Relaxed point defects in CaPb3Te4 (R-3m)

Each is one defect in a periodic cell, named by the atoms that it adds and removes. Nearby atoms may have rearranged, and its site needn't be the most stable one. Unless it was free, the lattice is the bulk crystal's, which may come from another functional.

One Pb vacancy (Ca8Pb23Te32), relaxed in r2SCAN+rVV10:
63
Lattice="2.2832 -11.8637 0 -9.1327 -15.8183 0 4.5663 -29.0001 -14.9685" pbc="T T T"
Ca 2.29 -40.871 -14.958
Ca 2.286 -32.948 -14.964
Te -2.284 -46.131 -13.165
Te -4.575 -42.17 -13.162
Te -0.006 -42.176 -13.177
Te -2.293 -38.219 -13.173
Te 2.286 -38.218 -13.17
Te 0.015 -34.269 -13.178
Te 4.575 -34.265 -13.167
Te 2.289 -30.312 -13.167
Pb -2.252 -43.504 -11.264
Pb 0.014 -39.572 -11.268
Pb -4.593 -39.537 -11.216
Pb -2.386 -35.65 -11.17
Pb 2.273 -35.575 -11.229
Pb 0.116 -31.702 -11.197
Pb 4.549 -31.639 -11.228
Pb 2.283 -27.56 -11.16
Te -2.286 -40.857 -9.368
Te -0.002 -36.916 -9.365
Te -2.283 -32.949 -9.358
Te -0.005 -28.996 -9.358
Te 4.569 -28.99 -9.362
Te -4.597 -36.916 -9.344
Te 2.31 -32.97 -9.338
Te 2.274 -25.005 -9.338
Pb -2.342 -38.215 -7.482
Pb -4.579 -34.302 -7.487
Pb -2.283 -30.318 -7.484
Pb 0.013 -26.334 -7.481
Pb 4.527 -26.317 -7.481
Pb -2.224 -22.422 -7.487
Pb 0.039 -18.502 -7.488
Te -4.561 -31.64 -5.61
Te -6.876 -27.667 -5.63
Te -2.283 -27.688 -5.611
Te -4.564 -23.721 -5.603
Te 0.031 -23.721 -5.625
Te -2.28 -19.78 -5.601
Te 2.292 -19.813 -5.631
Te -0.003 -15.828 -5.606
Pb -4.683 -28.934 -3.772
Pb -2.18 -24.986 -3.798
Pb 0.026 -21.1 -3.753
Pb 2.283 -17.258 -3.809
Pb -6.84 -25.062 -3.739
Pb -4.58 -21.065 -3.701
Pb -2.314 -17.132 -3.705
Pb 0.017 -13.18 -3.741
Te -4.581 -26.368 -1.791
Te -6.852 -22.419 -1.799
Te -2.273 -22.418 -1.795
Te -4.561 -18.461 -1.792
Te 0.009 -18.467 -1.806
Te -2.282 -14.505 -1.804
Te 2.277 -14.506 -1.802
Te -0.008 -10.553 -1.801
Ca -6.856 -19.765 -0.011
Ca -2.284 -19.766 0
Ca -4.566 -15.818 0
Ca -6.849 -11.87 0
Ca 2.281 -11.871 -0.005
Ca 0 -7.909 0
